Relaxed surfaces of BaCsFe4As4 (P4/mmm)

Miller indices refer to the conventional cell with roughly a = 4.0 Å, c = 14.0 Å. A slab's termination, or an adsorbate's site, needn't be the most stable one. Unless it was free, the lattice is the bulk crystal's, which may come from another functional.

A (001) slab (8 As, 2 Ba, 2 Cs and 8 Fe atoms, net moment 1.7 μB), relaxed in r2SCAN:
20
Lattice="5.5612 0 0 0 5.7652 0 0 0 30.6697" pbc="T T F"
Cs 2.781 5.741 8.567
As 0 5.676 10.607
As 2.781 2.851 10.658
Fe 1.267 1.445 11.987
Fe 4.294 1.445 11.987
Fe 1.428 4.321 12.013
Fe 4.133 4.321 12.013
As 2.781 0.056 13.382
As 0 2.948 13.439
Ba 2.781 2.904 15.3
Ba 0 0.021 15.37
As 2.781 0.065 17.23
As 0 2.939 17.287
Fe 1.353 1.439 18.656
Fe 4.209 1.439 18.656
Fe 1.513 4.328 18.682
Fe 4.048 4.328 18.682
As 0 5.734 20.012
As 2.781 2.793 20.063
Cs 0 2.858 22.102

A (001) slab (8 As, 2 Ba, 2 Cs and 8 Fe atoms), relaxed in r2SCAN with the first 8 atoms held:
20
Lattice="5.5612 0 0 0 5.7652 0 0 0 28.2432" pbc="T T F"
Ba 0 0 12.908
Ba 2.781 2.883 12.908
As 2.781 0 14.828
As 0 2.883 14.828
Fe 1.39 1.441 16.253
Fe 4.171 1.441 16.253
Fe 1.39 4.324 16.253
Fe 4.171 4.324 16.253
As 0 0 8.252
As 2.781 2.883 8.252
Fe 1.39 1.441 9.58
Fe 4.171 1.441 9.58
Fe 1.39 4.324 9.58
Fe 4.171 4.324 9.58
As 2.781 0 11.003
As 0 2.883 11.003
As 0 0 17.651
As 2.781 2.883 17.651
Cs 2.781 0 19.676
Cs 0 2.883 19.676
